Relaxed surfaces of Cu3AsSe2S2 (C2)

Miller indices refer to the conventional cell with roughly a = 12.1 Å, b = 5.5 Å, c = 5.5 Å, beta = 116.5°. A slab's termination, or an adsorbate's site, needn't be the most stable one. Unless it was free, the lattice is the bulk crystal's, which may come from another functional.

A (101) slab with H added as an adsorbate (As4Cu12HS8Se8), relaxed in r2SCAN with the first 16 atoms held:
33
Lattice="5.402 0 0 0 15.2126 0 0 0 20.1107" pbc="T T F"
As 2.7 5.725 5.768
Se 1.381 11.384 5.8
Se 1.145 0.118 5.94
S 1.325 3.94 5.904
S 1.216 7.416 5.886
Cu 2.201 9.315 6.335
Cu 2.308 2.093 6.546
Cu 2.28 13.342 6.542
Cu 5.342 3.836 7.668
Se 4.07 9.59 7.728
Cu 0.029 7.573 7.813
Cu 0.102 11.561 7.765
As 5.262 0.069 7.907
S 4.016 2.018 7.913
Se 3.925 5.721 7.898
S 4.007 13.305 7.874
Se 1.201 3.893 9.724
S 1.291 7.609 9.706
As 2.556 9.544 9.712
S 1.325 11.511 9.731
Cu 2.745 2.057 9.815
Cu 2.756 13.29 9.776
Se 1.318 0.055 9.876
Cu 2.611 5.782 9.935
Cu 4.997 7.55 11.082
Cu 5.025 11.335 11.066
Cu 4.863 0.426 11.261
S 4 5.7 11.701
Se 3.772 9.481 11.734
S 3.822 2.246 11.796
Se 4.162 13.425 11.76
As 5.354 3.904 11.851
H 3.075 13.255 12.74

A (101) slab with H added as an adsorbate (As4Cu12HS8Se8), relaxed in r2SCAN with the first 16 atoms held:
33
Lattice="5.402 0 0 0 15.2126 0 0 0 20.1107" pbc="T T F"
As 2.7 5.725 5.768
Se 1.381 11.384 5.8
Se 1.145 0.118 5.94
S 1.325 3.94 5.904
S 1.216 7.416 5.886
Cu 2.201 9.315 6.335
Cu 2.308 2.093 6.546
Cu 2.28 13.342 6.542
Cu 5.342 3.836 7.668
Se 4.07 9.59 7.728
Cu 0.029 7.573 7.813
Cu 0.102 11.561 7.765
As 5.262 0.069 7.907
S 4.016 2.018 7.913
Se 3.925 5.721 7.898
S 4.007 13.305 7.874
Se 1.231 3.923 9.747
S 1.318 7.609 9.7
As 2.543 9.567 9.716
S 1.278 11.521 9.745
Cu 2.677 2.01 9.763
Cu 2.843 13.218 9.862
Se 1.382 15.176 9.851
Cu 2.684 5.82 9.959
Cu 4.991 7.578 11.049
Cu 4.943 11.524 11.067
Cu 4.94 15.198 11.296
S 4.14 2.046 11.543
Se 3.797 9.514 11.697
S 4.057 5.705 11.754
As 0.133 4.052 11.883
Se 3.829 13.339 11.996
H 3.465 2.166 12.705

A (101) slab with S added as an adsorbate (As4Cu12S9Se8), relaxed in r2SCAN with the first 16 atoms held:
33
Lattice="5.402 0 0 0 15.2126 0 0 0 20.1107" pbc="T T F"
As 2.7 5.725 5.768
Se 1.381 11.384 5.8
Se 1.145 0.118 5.94
S 1.325 3.94 5.904
S 1.216 7.416 5.886
Cu 2.201 9.315 6.335
Cu 2.308 2.093 6.546
Cu 2.28 13.342 6.542
Cu 5.342 3.836 7.668
Se 4.07 9.59 7.728
Cu 0.029 7.573 7.813
Cu 0.102 11.561 7.765
As 5.262 0.069 7.907
S 4.016 2.018 7.913
Se 3.925 5.721 7.898
S 4.007 13.305 7.874
Se 1.247 3.906 9.701
S 1.306 7.604 9.727
As 2.603 9.512 9.699
S 1.381 11.435 9.682
Cu 2.756 2.07 9.798
Cu 2.759 13.286 9.783
Se 1.345 0.071 9.851
Cu 2.66 5.798 9.954
Cu 4.987 7.497 11.104
Cu 5.265 11.386 11.271
Cu 4.98 0.036 11.47
S 4.013 2.056 11.667
S 4.04 5.607 11.718
Se 3.866 9.527 11.697
As 0.032 3.823 11.818
Se 3.078 13.85 12.097
S 5.181 13.208 12.485

A (101) slab with S added as an adsorbate (As4Cu12S9Se8), relaxed in r2SCAN with the first 16 atoms held:
33
Lattice="5.402 0 0 0 15.2126 0 0 0 20.1107" pbc="T T F"
As 2.7 5.725 5.768
Se 1.381 11.384 5.8
Se 1.145 0.118 5.94
S 1.325 3.94 5.904
S 1.216 7.416 5.886
Cu 2.201 9.315 6.335
Cu 2.308 2.093 6.546
Cu 2.28 13.342 6.542
Cu 5.342 3.836 7.668
Se 4.07 9.59 7.728
Cu 0.029 7.573 7.813
Cu 0.102 11.561 7.765
As 5.262 0.069 7.907
S 4.016 2.018 7.913
Se 3.925 5.721 7.898
S 4.007 13.305 7.874
Se 1.223 3.909 9.715
S 1.311 7.58 9.686
As 2.54 9.521 9.692
S 1.309 11.506 9.737
Cu 2.741 2.053 9.788
Cu 2.837 13.298 9.836
Se 1.351 0.047 9.888
Cu 2.65 5.774 9.951
Cu 4.946 11.379 11.017
Cu 5.018 7.526 11.055
Cu 5.177 0.437 11.58
S 3.91 2.234 11.708
S 4.016 5.702 11.73
Se 3.771 9.425 11.703
As 5.394 3.91 11.844
Se 3.48 12.871 12.094
S 4.914 14.159 13.108

A (101) slab with H added as an adsorbate (As4Cu12HS8Se8), relaxed in HSE06+D4 with the first 16 atoms held:
33
Lattice="5.402 0 0 0 15.2126 0 0 0 20.1107" pbc="T T F"
As 2.7 5.725 5.768
Se 1.381 11.384 5.8
Se 1.145 0.118 5.94
S 1.325 3.94 5.904
S 1.216 7.416 5.886
Cu 2.201 9.315 6.335
Cu 2.308 2.093 6.546
Cu 2.28 13.342 6.542
Cu 5.342 3.836 7.668
Se 4.07 9.59 7.728
Cu 0.029 7.573 7.813
Cu 0.102 11.561 7.765
As 5.262 0.069 7.907
S 4.016 2.018 7.913
Se 3.925 5.721 7.898
S 4.007 13.305 7.874
Se 1.173 3.942 9.716
S 1.35 7.699 9.659
As 2.591 9.559 9.659
S 1.376 11.444 9.687
Se 1.238 0.031 9.831
Cu 2.662 2.06 9.751
Cu 2.766 13.286 9.774
Cu 2.605 5.805 9.909
Cu 5.04 7.587 11.038
Cu 5.056 11.349 11.047
Cu 4.763 0.466 11.252
S 3.749 2.334 11.733
S 4.009 5.739 11.676
Se 3.744 9.495 11.665
Se 4.165 13.437 11.745
As 5.291 3.932 11.77
H 3.103 13.203 12.733

A (101) slab with S added as an adsorbate (As4Cu12S9Se8), relaxed in HSE06+D4 with the first 16 atoms held:
33
Lattice="5.402 0 0 0 15.2126 0 0 0 20.1107" pbc="T T F"
As 2.7 5.725 5.768
Se 1.381 11.384 5.8
Se 1.145 0.118 5.94
S 1.325 3.94 5.904
S 1.216 7.416 5.886
Cu 2.201 9.315 6.335
Cu 2.308 2.093 6.546
Cu 2.28 13.342 6.542
Cu 5.342 3.836 7.668
Se 4.07 9.59 7.728
Cu 0.029 7.573 7.813
Cu 0.102 11.561 7.765
As 5.262 0.069 7.907
S 4.016 2.018 7.913
Se 3.925 5.721 7.898
S 4.007 13.305 7.874
As 2.635 9.518 9.645
S 1.428 11.384 9.64
Se 1.242 3.942 9.683
S 1.373 7.68 9.674
Se 1.302 0.073 9.779
Cu 2.734 2.096 9.78
Cu 2.747 13.262 9.763
Cu 2.674 5.82 9.938
Cu 5.023 7.507 11.044
Cu 5.237 11.367 11.175
Cu 4.935 0.071 11.382
Se 3.828 9.522 11.631
S 4.002 2.091 11.652
As 0.029 3.843 11.746
S 4.069 5.607 11.699
Se 3.073 13.929 12.059
S 5.128 13.222 12.375
